Relaxed structures from a DFT study of P on Si's site in SiGe (F-43m)

They can include metastable forms and reference structures, such as a clean host or a free molecule. Learned potentials proposed many of the starting structures, and made any amorphous part.

A periodic cell (Ge128PSi127, charge +1), relaxed in HSE06:
256
Lattice="-11.1025 11.1025 11.1025 11.1025 -11.1025 11.1025 11.1025 11.1025 -11.1025" pbc="T T T"
Si 9.713 9.718 -9.714
Si 9.709 6.946 -6.934
Si 6.936 9.717 -6.938
Si 9.711 12.491 -6.936
Ge 5.55 8.327 -5.551
Ge 11.102 8.33 -5.55
Ge 5.552 13.878 -5.554
Ge 8.324 5.554 -5.549
Ge 8.322 11.102 -5.547
Si 4.161 4.165 -4.161
Si 9.709 4.169 -4.157
Si 15.263 4.161 -4.162
Si 6.936 6.941 -4.161
Si 12.487 6.934 -4.169
Si 9.713 9.716 -4.161
Si 6.933 12.493 -4.158
Si 4.168 15.271 -4.17
Ge 2.775 2.775 -2.775
Ge 8.325 2.775 -2.773
Ge 13.878 2.776 -2.771
Ge 5.551 5.551 -2.775
Ge 11.102 5.552 -2.773
Ge 2.78 8.333 -2.769
Ge 8.326 8.327 -2.775
Ge 13.878 8.323 -2.779
Ge 5.544 11.097 -2.769
Si 4.166 1.388 -1.39
Si 9.714 1.388 -1.385
Si 15.266 1.387 -1.385
Si 1.387 4.161 -1.388
Si 6.937 4.164 -1.386
Si 12.489 4.164 -1.385
Si 18.039 4.162 -1.389
Si 4.161 6.937 -1.385
Si 9.713 6.94 -1.386
Si 15.264 6.937 -1.389
Si 6.94 9.716 -1.385
Si 12.49 9.712 -1.39
Si 4.163 12.513 -1.388
Si 1.409 15.266 -1.388
Ge 2.776 0.002 -0.001
Ge 8.326 -0.001 0.001
Ge 13.879 -0.001 0.002
Ge 19.429 0.001 0
Ge 5.551 2.774 0
Ge 11.101 2.776 0.002
Ge 16.654 2.776 0.001
Ge 2.776 5.547 0
Ge 8.323 5.555 0
Ge 13.878 5.551 0.001
Ge 5.544 8.333 -0.004
Ge 11.103 8.326 0
Ge 2.779 11.098 -0.005
Ge 8.331 11.101 0
Ge 5.564 13.88 -0.002
Ge 2.776 16.668 -0.002
Si 4.163 -1.385 1.387
Si 15.268 -1.391 1.388
Si 1.387 1.388 1.388
Si 6.939 1.387 1.388
Si 12.49 1.387 1.388
Si 18.041 1.388 1.388
Si -1.389 4.161 1.387
Si 4.164 4.161 1.389
Si 9.712 4.166 1.388
Si 15.269 4.166 1.388
Si 1.388 6.931 1.388
Si 6.934 6.943 1.391
Si 12.49 6.939 1.388
Si 4.162 9.715 1.41
Si 9.717 9.713 1.389
P 1.387 12.49 1.388
Si 6.946 12.49 1.388
Si -1.389 15.266 1.41
Si 4.162 15.266 1.365
Si 1.387 18.05 1.388
Ge 2.775 -2.771 2.776
Ge 13.877 -2.776 2.775
Ge 19.427 -2.773 2.775
Ge -0.002 0.002 2.777
Ge 5.551 0.001 2.776
Ge 11.101 -0.002 2.774
Ge 16.653 0 2.775
Ge -2.776 2.775 2.776
Ge 2.777 2.774 2.777
Ge 8.326 2.775 2.775
Ge 13.879 2.777 2.774
Ge -0.001 5.547 2.777
Ge 5.552 5.548 2.776
Ge 11.102 5.551 2.775
Ge -2.769 8.334 2.781
Ge 2.777 8.313 2.778
Ge 8.329 8.325 2.776
Ge -0.006 11.098 2.78
Ge 5.564 11.1 2.777
Ge 2.779 13.883 2.78
Ge 5.544 16.647 2.781
Ge -0.003 16.668 2.777
Si 4.16 -4.162 4.161
Si 15.263 -4.161 4.165
Si 1.386 -1.385 4.164
Si 6.936 -1.389 4.162
Si 12.489 -1.389 4.161
Si 4.166 1.387 4.166
Si 9.713 1.386 4.161
Si 15.266 1.389 4.161
Si -4.162 4.165 4.162
Si 1.388 4.161 4.165
Si 6.941 4.161 4.165
Si 12.491 4.164 4.161
Si -1.386 6.938 4.162
Si 4.168 6.932 4.169
Si 9.716 6.937 4.165
Si 1.41 9.715 4.163
Si 6.945 9.709 4.169
Si 12.49 9.712 4.166
Si -1.389 12.513 4.163
Si 4.162 12.468 4.163
Si -4.171 15.271 4.169
Si 1.364 15.266 4.163
Ge 11.102 -2.777 5.549
Ge 8.325 0 5.549
Ge 13.878 -0.001 5.547
Ge 11.101 2.776 5.547
Ge 13.878 5.552 5.549
Ge -0.005 8.333 5.545
Ge -2.77 11.098 5.545
Ge 5.544 13.882 5.545
Ge 2.779 16.647 5.545
Ge 8.326 -5.552 5.551
Ge 13.878 -5.547 5.556
Ge 5.55 -2.776 5.551
Ge 2.775 0.001 5.552
Ge -0.001 2.775 5.552
Ge 5.555 2.776 5.555
Ge 2.775 5.549 5.553
Ge -2.776 5.552 5.551
Ge 8.327 5.551 5.552
Ge -5.551 8.327 5.551
Ge 5.553 8.325 5.553
Ge 11.102 8.323 5.555
Ge 2.777 11.101 5.565
Ge 8.329 11.103 5.553
Ge -5.555 13.878 5.553
Ge -0.003 13.88 5.565
Si 6.936 -4.166 6.937
Si 12.487 -4.158 6.944
Si 4.161 -1.389 6.937
Si 9.709 -1.393 6.933
Si 15.263 -1.386 6.938
Si 1.387 1.388 6.939
Si 6.943 1.385 6.944
Si 12.49 1.388 6.931
Si -1.387 4.165 6.938
Si 4.164 4.162 6.941
Si 9.716 4.161 6.938
Si -4.162 6.941 6.937
Si 1.39 6.944 6.934
Si 6.94 6.937 6.941
Si 12.493 6.934 6.944
Si -6.938 9.716 6.937
Si -1.386 9.716 6.941
Si 4.168 9.71 6.946
Si 9.716 9.714 6.941
Si -4.159 12.493 6.934
Si 1.387 12.49 6.947
Si 6.933 12.488 6.934
Ge 5.55 -5.552 8.327
Ge 11.102 -5.554 8.326
Ge 8.324 -2.778 8.325
Ge 0 0 8.327
Ge 5.548 0 8.326
Ge 11.1 -0.002 8.313
Ge -2.774 2.775 8.326
Ge 2.774 2.776 8.327
Ge 8.332 2.78 8.333
Ge 13.879 2.778 8.313
Ge 11.097 5.545 8.333
Ge -5.55 5.553 8.325
Ge -0.001 5.555 8.323
Ge 5.551 5.551 8.327
Ge -8.328 8.33 8.326
Ge -2.776 8.327 8.327
Ge 2.775 8.326 8.33
Ge 8.326 8.327 8.327
Ge -5.548 11.102 8.323
Ge -0.001 11.102 8.332
Ge 5.552 11.103 8.329
Ge 8.322 13.879 8.323
Si 9.709 -4.17 9.71
Si 6.932 -1.393 9.71
Si 12.467 -1.388 9.715
Si -1.386 1.388 9.714
Si 4.16 1.387 9.714
Si 9.714 1.366 9.715
Si -4.158 4.169 9.709
Si 1.387 4.166 9.712
Si 6.937 4.162 9.717
Si -6.935 6.946 9.709
Si -1.387 6.94 9.714
Si 4.164 6.937 9.716
Si 9.716 6.941 9.717
Si -9.714 9.718 9.714
Si -4.162 9.716 9.714
Si 1.388 9.714 9.718
Si 6.94 9.714 9.716
Si 9.712 12.491 9.712
Ge 11.101 -8.328 11.102
Ge 8.325 -5.554 11.103
Ge 5.548 -2.777 11.103
Ge 11.1 -2.79 11.101
Ge 2.774 -0.002 11.101
Ge 8.312 -0.002 11.101
Ge 0.001 2.776 11.102
Ge 5.546 2.776 11.102
Ge 11.097 2.78 11.098
Ge 8.332 5.545 11.098
Ge -2.774 5.552 11.103
Ge 2.774 5.551 11.103
Ge -5.551 8.329 11.103
Ge -0.001 8.326 11.104
Ge 5.554 8.323 11.102
Ge 11.101 8.332 11.102
Si 6.944 -4.158 12.488
Si 4.161 -1.388 12.49
Si 9.714 -1.388 12.467
Si 1.387 1.387 12.491
Si 6.93 1.388 12.491
Si -1.386 4.164 12.49
Si 4.16 4.164 12.492
Si -4.17 6.934 12.488
Si 1.387 6.939 12.491
Si 6.943 6.934 12.493
Si -1.391 9.711 12.49
Ge 5.555 -5.547 13.879
Ge 2.774 -2.776 13.878
Ge 0.001 -0.002 13.88
Ge 5.546 0 13.879
Ge -2.772 2.776 13.879
Ge 2.773 2.777 13.88
Ge 8.312 2.778 13.88
Ge 0 5.551 13.879
Ge 5.547 5.553 13.878
Ge -2.781 8.322 13.879
Si 4.164 -4.161 15.265
Si 6.937 -1.386 15.264
Si -1.386 1.387 15.267
Si 4.16 1.389 15.267
Si -4.163 4.161 15.264
Si 1.387 4.166 15.269
Si -1.39 6.937 15.265
Ge 2.774 0 16.654
Ge 0 2.776 16.654
Si 1.387 1.388 18.042
Si -1.39 4.162 18.04
Ge -0.001 0.001 19.429

A periodic cell (Ge128PSi127, charge +1), relaxed in DD-r2SCAN (7.7% exact exchange):
256
Lattice="-11.077 11.077 11.077 11.077 -11.077 11.077 11.077 11.077 -11.077" pbc="T T T"
Si 9.691 9.695 -9.691
Ge 8.306 8.311 -8.308
Si 9.686 6.93 -6.918
Si 6.921 9.694 -6.922
Si 9.689 12.462 -6.92
Ge 8.305 5.541 -5.536
Ge 5.537 8.308 -5.538
Ge 11.076 8.311 -5.537
Ge 8.303 11.077 -5.534
Ge 5.539 13.846 -5.541
Si 4.151 4.155 -4.152
Si 15.228 4.152 -4.152
Si 6.92 6.926 -4.151
Si 12.458 6.918 -4.159
Si 9.69 9.694 -4.152
Si 4.159 15.236 -4.16
Si 9.686 4.159 -4.147
Si 6.918 12.465 -4.149
Ge 2.769 2.768 -2.769
Ge 8.306 2.769 -2.766
Ge 13.846 2.77 -2.765
Ge 5.537 5.539 -2.769
Ge 11.076 5.54 -2.766
Ge 2.773 8.314 -2.763
Ge 8.307 8.308 -2.769
Ge 13.846 8.304 -2.773
Ge 5.532 11.073 -2.763
Si 4.156 1.385 -1.387
Si 9.691 1.386 -1.382
Si 15.231 1.384 -1.382
Si 6.921 4.155 -1.383
Si 12.46 4.155 -1.382
Si 17.998 4.152 -1.386
Si 4.151 6.922 -1.382
Si 9.69 6.925 -1.383
Si 15.228 6.921 -1.386
Si 6.924 9.695 -1.382
Si 12.461 9.69 -1.387
Si 4.154 12.484 -1.385
Si 1.407 15.231 -1.385
Ge 2.77 0.001 -0.001
Ge 8.307 0 0.001
Ge 13.847 -0.001 0.002
Ge 19.384 0.001 0
Ge 5.538 2.768 0
Ge 11.075 2.771 0.002
Ge 16.615 2.769 0.001
Ge 2.769 5.534 0
Ge 8.303 5.542 0
Ge 13.846 5.539 0.001
Ge 5.532 8.314 -0.004
Ge 11.077 8.308 0
Ge 2.774 11.071 -0.005
Ge 8.312 11.077 0
Ge 5.552 13.848 -0.002
Ge 2.771 16.629 -0.002
Ge -0.001 19.389 0
Si 4.154 -1.382 1.384
Si 15.233 -1.387 1.385
Si 1.384 1.385 1.385
Si 6.922 1.385 1.385
Si 12.461 1.385 1.385
Si 17.999 1.385 1.385
Si 4.154 4.151 1.386
Si 9.689 4.157 1.385
Si 15.233 4.157 1.384
Si 1.384 6.915 1.385
Si 6.918 6.928 1.388
Si 12.461 6.923 1.385
Si 4.154 9.692 1.407
Si 9.694 9.692 1.386
P 1.384 12.462 1.385
Si 6.93 12.462 1.385
Si -1.386 15.231 1.407
Si 4.154 15.231 1.362
Si 1.384 18.008 1.385
Ge 2.769 -2.765 2.77
Ge 13.846 -2.769 2.768
Ge -0.002 0.002 2.771
Ge 5.538 0.001 2.769
Ge 11.075 -0.001 2.768
Ge 16.615 0 2.769
Ge -2.77 2.768 2.769
Ge 2.77 2.768 2.771
Ge 8.307 2.769 2.769
Ge 13.847 2.771 2.768
Ge -0.001 5.534 2.77
Ge 5.539 5.536 2.769
Ge 11.076 5.539 2.769
Ge -2.764 8.314 2.774
Ge 2.771 8.294 2.771
Ge 8.31 8.307 2.769
Ge -0.006 11.071 2.775
Ge 5.552 11.075 2.771
Ge 2.774 13.852 2.775
Ge -0.003 16.629 2.771
Ge 5.532 16.609 2.774
Si 4.151 -4.153 4.152
Si 15.228 -4.152 4.155
Si 1.383 -1.382 4.155
Si 6.921 -1.386 4.152
Si 12.46 -1.385 4.151
Si 4.156 1.384 4.157
Si 9.691 1.384 4.151
Si 15.231 1.386 4.151
Si -4.153 4.155 4.152
Si 1.385 4.151 4.155
Si 6.924 4.152 4.155
Si 12.462 4.155 4.151
Si -1.383 6.922 4.152
Si 4.159 6.916 4.159
Si 9.693 6.921 4.155
Si 1.407 9.692 4.154
Si 6.929 9.687 4.159
Si 12.461 9.69 4.157
Si 4.154 12.439 4.154
Si -1.386 12.484 4.154
Si -4.161 15.236 4.159
Si 1.361 15.231 4.154
Ge 8.307 -5.539 5.538
Ge 13.846 -5.535 5.543
Ge 5.537 -2.77 5.538
Ge 11.076 -2.77 5.536
Ge 2.769 0.001 5.539
Ge 8.306 0 5.536
Ge 13.846 0 5.534
Ge -0.001 2.768 5.539
Ge 5.542 2.769 5.543
Ge 11.076 2.77 5.534
Ge -2.769 5.539 5.538
Ge 2.769 5.536 5.54
Ge 8.308 5.538 5.539
Ge 13.846 5.54 5.536
Ge -5.539 8.308 5.538
Ge -0.005 8.314 5.532
Ge 5.54 8.305 5.541
Ge 11.076 8.304 5.543
Ge -2.764 11.073 5.532
Ge 8.31 11.077 5.54
Ge -5.542 13.846 5.54
Ge 5.532 13.851 5.532
Ge 2.773 16.609 5.532
Ge 2.771 11.075 5.552
Ge -0.003 13.848 5.552
Si 6.92 -4.156 6.921
Si 12.458 -4.149 6.928
Si 4.151 -1.386 6.921
Si 9.686 -1.39 6.917
Si 15.228 -1.382 6.922
Si 1.384 1.385 6.923
Si 6.927 1.382 6.928
Si 12.461 1.385 6.915
Si -1.384 4.155 6.921
Si 4.155 4.152 6.925
Si 9.694 4.152 6.922
Si -4.152 6.926 6.921
Si 1.387 6.928 6.918
Si 6.925 6.921 6.926
Si 12.464 6.918 6.928
Si -6.922 9.694 6.921
Si -1.383 9.695 6.925
Si 4.159 9.687 6.93
Si 9.693 9.691 6.925
Si -4.15 12.465 6.918
Si 1.384 12.462 6.931
Si 6.918 12.459 6.918
Ge 5.537 -5.539 8.307
Ge 11.076 -5.541 8.307
Ge 8.305 -2.772 8.306
Ge 0 0 8.308
Ge 5.535 0 8.307
Ge 11.074 -0.002 8.294
Ge -2.767 2.769 8.307
Ge 2.768 2.769 8.308
Ge 8.313 2.774 8.314
Ge 13.848 2.771 8.294
Ge -5.537 5.541 8.306
Ge -0.001 5.542 8.304
Ge 5.538 5.538 8.308
Ge 11.072 5.532 8.314
Ge -8.308 8.311 8.307
Ge -2.769 8.308 8.307
Ge 2.769 8.307 8.311
Ge 8.308 8.307 8.308
Ge -5.535 11.077 8.304
Ge -0.001 11.077 8.312
Ge 5.539 11.077 8.311
Ge 8.303 13.846 8.304
Si 12.46 -6.926 9.692
Si 9.686 -4.161 9.687
Si 6.916 -1.39 9.687
Si 12.438 -1.385 9.692
Si -1.383 1.386 9.692
Si 4.151 1.384 9.692
Si 9.691 1.362 9.692
Si -4.148 4.159 9.687
Si 1.384 4.157 9.69
Si 6.921 4.152 9.695
Si -6.918 6.93 9.687
Si -1.384 6.925 9.691
Si 4.155 6.921 9.694
Si 9.694 6.924 9.695
Si -9.692 9.695 9.692
Si -4.153 9.694 9.691
Si 1.385 9.692 9.695
Si 6.924 9.691 9.694
Si 9.689 12.461 9.69
Ge 11.075 -8.309 11.076
Ge 8.306 -5.541 11.077
Ge 5.535 -2.77 11.077
Ge 11.074 -2.783 11.075
Ge 2.767 -0.001 11.076
Ge 8.293 -0.002 11.075
Ge 0.001 2.771 11.076
Ge 5.533 2.77 11.077
Ge 11.071 2.775 11.072
Ge -2.767 5.54 11.077
Ge 2.768 5.539 11.077
Ge 8.313 5.532 11.073
Ge -5.538 8.311 11.077
Ge -0.001 8.308 11.078
Ge 5.542 8.304 11.077
Si 9.691 -1.385 12.439
Si 9.691 -6.926 12.461
Si 6.927 -4.149 12.459
Si 4.151 -1.385 12.461
Si 1.384 1.385 12.462
Si 6.915 1.385 12.462
Si -1.383 4.155 12.461
Si 4.151 4.155 12.463
Si -4.159 6.918 12.459
Si 1.384 6.923 12.462
Si 6.927 6.918 12.465
Si -1.388 9.69 12.461
Ge 5.542 -5.535 13.846
Ge 2.768 -2.769 13.846
Ge 0.001 -0.001 13.848
Ge 5.533 0 13.847
Ge -2.765 2.77 13.847
Ge 2.767 2.771 13.848
Ge 8.293 2.771 13.848
Ge 0 5.539 13.846
Ge 5.535 5.54 13.846
Ge -2.774 8.304 13.846
Si 4.155 -4.152 15.229
Si 6.921 -1.382 15.229
Si -1.383 1.384 15.232
Si 4.151 1.386 15.232
Si -4.153 4.152 15.229
Si 1.384 4.157 15.234
Si -1.387 6.921 15.229
Ge 2.768 0 16.616
Ge 0 2.769 16.616
Si 1.384 1.385 18
Si -1.387 4.152 17.998
Ge -0.001 0.001 19.385

A periodic cell (Ge128PSi127, charge +1), relaxed in r2SCAN:
256
Lattice="-11.0935 11.0935 11.0935 11.0935 -11.0935 11.0935 11.0935 11.0935 -11.0935" pbc="T T T"
Si 9.705 9.709 -9.706
Ge 8.318 8.323 -8.32
Si 9.701 6.94 -6.928
Si 6.931 9.709 -6.932
Si 9.703 12.481 -6.931
Ge 8.317 5.549 -5.544
Ge 5.546 8.321 -5.546
Ge 11.093 8.323 -5.545
Ge 8.316 11.093 -5.543
Ge 5.547 13.867 -5.549
Si 4.158 4.161 -4.158
Si 9.701 4.166 -4.153
Si 15.251 4.158 -4.159
Si 6.93 6.936 -4.158
Si 12.476 6.929 -4.165
Si 9.705 9.709 -4.158
Si 6.928 12.483 -4.155
Si 4.165 15.259 -4.167
Ge 2.773 2.773 -2.773
Ge 8.318 2.774 -2.77
Ge 13.867 2.774 -2.769
Ge 5.546 5.547 -2.773
Ge 11.093 5.548 -2.77
Ge 2.777 8.326 -2.767
Ge 8.319 8.321 -2.773
Ge 13.866 8.316 -2.777
Ge 5.54 11.089 -2.767
Si 4.162 1.387 -1.389
Si 9.705 1.388 -1.384
Si 15.253 1.386 -1.384
Si 6.931 4.161 -1.385
Si 12.478 4.161 -1.384
Si 18.024 4.158 -1.388
Si 4.157 6.932 -1.384
Si 9.705 6.935 -1.385
Si 15.251 6.932 -1.388
Si 6.934 9.709 -1.384
Si 12.479 9.704 -1.389
Si 4.16 12.503 -1.387
Si 1.409 15.254 -1.387
Ge 2.774 0.001 -0.001
Ge 8.319 0 0.001
Ge 13.868 -0.001 0.002
Ge 19.413 0.001 0
Ge 5.546 2.773 0
Ge 11.091 2.775 0.002
Ge 16.64 2.773 0.001
Ge 2.773 5.542 0
Ge 13.866 5.547 0.001
Ge 8.316 5.551 0
Ge 5.54 8.326 -0.004
Ge 11.094 8.32 0
Ge 2.779 11.087 -0.006
Ge 8.324 11.093 0
Ge 5.56 13.869 -0.002
Ge 2.775 16.654 -0.002
Ge -0.001 19.418 0
Si 4.16 -1.384 1.386
Si 15.255 -1.389 1.387
Si 1.386 1.387 1.387
Si 6.933 1.387 1.387
Si 12.48 1.387 1.387
Si 18.026 1.387 1.387
Si 4.16 4.158 1.388
Si 9.703 4.163 1.387
Si 15.256 4.163 1.386
Si 1.386 6.926 1.387
Si 6.928 6.938 1.39
Si 12.48 6.933 1.387
Si 4.16 9.706 1.409
Si 9.709 9.706 1.388
P 1.386 12.48 1.387
Si 6.941 12.48 1.387
Si -1.388 15.254 1.409
Si 4.16 15.254 1.364
Si 1.386 18.035 1.387
Ge 2.773 -2.769 2.774
Ge 13.866 -2.774 2.773
Ge -0.002 0.001 2.775
Ge 5.546 0.001 2.774
Ge 11.091 -0.001 2.772
Ge 16.64 0 2.773
Ge -2.774 2.773 2.773
Ge 2.774 2.772 2.775
Ge 8.319 2.773 2.773
Ge 13.868 2.775 2.772
Ge -0.001 5.542 2.774
Ge 5.547 5.544 2.774
Ge 11.093 5.547 2.773
Ge -2.768 8.326 2.778
Ge 2.775 8.306 2.776
Ge 8.322 8.319 2.774
Ge -0.007 11.087 2.78
Ge 5.56 11.091 2.776
Ge 2.779 13.873 2.78
Ge 5.54 16.634 2.778
Ge -0.003 16.654 2.775
Si 4.157 -4.159 4.158
Si 15.251 -4.158 4.161
Si 1.385 -1.384 4.161
Si 6.931 -1.388 4.158
Si 12.478 -1.387 4.158
Si 4.162 1.386 4.163
Si 9.705 1.386 4.158
Si 15.254 1.388 4.158
Si -4.159 4.161 4.158
Si 1.387 4.158 4.161
Si 6.935 4.158 4.161
Si 12.481 4.161 4.158
Si -1.385 6.932 4.158
Si 4.165 6.927 4.166
Si 9.708 6.932 4.161
Si 1.409 9.706 4.161
Si 6.939 9.701 4.166
Si 12.48 9.704 4.163
Si -1.388 12.503 4.161
Si 4.16 12.458 4.161
Si -4.167 15.259 4.166
Si 1.363 15.254 4.161
Ge 8.319 -5.547 5.546
Ge 5.546 -2.774 5.546
Ge 11.093 -2.775 5.544
Ge 2.773 0.001 5.547
Ge 8.318 0 5.544
Ge 13.867 0 5.542
Ge -0.001 2.773 5.547
Ge 11.092 2.774 5.542
Ge -2.774 5.547 5.546
Ge 2.773 5.544 5.548
Ge 8.32 5.546 5.547
Ge 13.866 5.548 5.544
Ge -5.547 8.321 5.546
Ge -0.005 8.326 5.541
Ge 5.548 8.318 5.549
Ge -2.768 11.089 5.541
Ge 8.322 11.093 5.548
Ge -5.55 13.867 5.548
Ge 5.54 13.871 5.541
Ge 2.777 16.634 5.541
Ge 13.866 -5.543 5.551
Ge 5.55 2.774 5.551
Ge 11.093 8.316 5.551
Ge 2.775 11.091 5.561
Ge -0.003 13.869 5.561
Si 6.93 -4.162 6.931
Si 12.476 -4.155 6.938
Si 4.158 -1.388 6.932
Si 9.701 -1.392 6.927
Si 15.251 -1.385 6.932
Si 1.386 1.387 6.934
Si 6.937 1.384 6.938
Si 12.479 1.387 6.926
Si -1.386 4.161 6.932
Si 4.161 4.158 6.935
Si 9.708 4.158 6.932
Si -4.158 6.936 6.931
Si 1.389 6.938 6.929
Si 6.935 6.931 6.936
Si 12.483 6.929 6.938
Si -6.933 9.709 6.932
Si -1.385 9.709 6.935
Si 4.165 9.701 6.94
Si 9.708 9.706 6.935
Si -4.156 12.483 6.929
Si 1.386 12.48 6.941
Si 6.928 12.477 6.929
Ge 5.546 -5.547 8.32
Ge 11.093 -5.549 8.319
Ge 8.317 -2.776 8.318
Ge 0 0 8.32
Ge 5.543 0 8.319
Ge 11.091 -0.002 8.306
Ge -2.771 2.773 8.319
Ge 2.772 2.773 8.32
Ge 8.325 2.778 8.326
Ge 13.868 2.775 8.306
Ge -5.545 5.549 8.318
Ge 5.547 5.546 8.321
Ge 11.088 5.541 8.326
Ge -0.001 5.551 8.316
Ge -8.321 8.323 8.319
Ge -2.774 8.321 8.32
Ge 2.773 8.319 8.323
Ge 8.32 8.32 8.321
Ge -5.543 11.093 8.316
Ge -0.001 11.093 8.325
Ge 5.547 11.093 8.323
Ge 8.316 13.867 8.316
Si 12.478 -6.936 9.706
Si 9.701 -4.167 9.701
Si 6.926 -1.392 9.701
Si 12.457 -1.387 9.706
Si -1.385 1.388 9.706
Si 4.157 1.386 9.706
Si 9.706 1.364 9.706
Si -4.154 4.165 9.701
Si 1.386 4.163 9.704
Si 6.931 4.158 9.709
Si -6.929 6.94 9.701
Si -1.386 6.935 9.706
Si 4.161 6.931 9.709
Si 9.708 6.935 9.709
Si -9.706 9.709 9.706
Si -4.159 9.709 9.706
Si 1.387 9.706 9.709
Si 6.935 9.706 9.709
Si 9.703 12.48 9.704
Ge 11.091 -8.322 11.092
Ge 8.318 -5.549 11.093
Ge 5.543 -2.775 11.093
Ge 11.091 -2.787 11.092
Ge 2.771 -0.001 11.092
Ge 8.306 -0.002 11.091
Ge 0.001 2.775 11.092
Ge 5.541 2.774 11.093
Ge 11.086 2.78 11.087
Ge -2.771 5.548 11.093
Ge 2.772 5.547 11.094
Ge 8.325 5.541 11.089
Ge -5.546 8.323 11.093
Ge -0.001 8.32 11.094
Ge 5.55 8.316 11.093
Si 9.705 -6.936 12.479
Si 6.937 -4.155 12.477
Si 4.157 -1.387 12.479
Si 9.706 -1.387 12.458
Si 1.386 1.387 12.48
Si 6.925 1.387 12.48
Si -1.385 4.161 12.479
Si 4.157 4.161 12.481
Si -4.165 6.929 12.477
Si 1.386 6.933 12.48
Si 6.937 6.929 12.483
Si -1.39 9.704 12.48
Ge 5.55 -5.543 13.867
Ge 2.772 -2.774 13.867
Ge 0.001 -0.001 13.868
Ge 5.541 0 13.867
Ge -2.769 2.774 13.867
Ge 2.771 2.775 13.868
Ge 8.306 2.775 13.869
Ge 0 5.547 13.867
Ge 5.543 5.548 13.867
Ge -2.778 8.316 13.867
Si 4.161 -4.158 15.252
Si 6.931 -1.385 15.252
Si -1.385 1.386 15.254
Si 4.157 1.388 15.254
Si -4.159 4.158 15.251
Si 1.386 4.163 15.256
Si -1.389 6.931 15.252
Ge 2.772 0 16.641
Ge 0 2.773 16.641
Si 1.386 1.387 18.027
Si -1.389 4.158 18.025
Ge -0.001 0.001 19.413
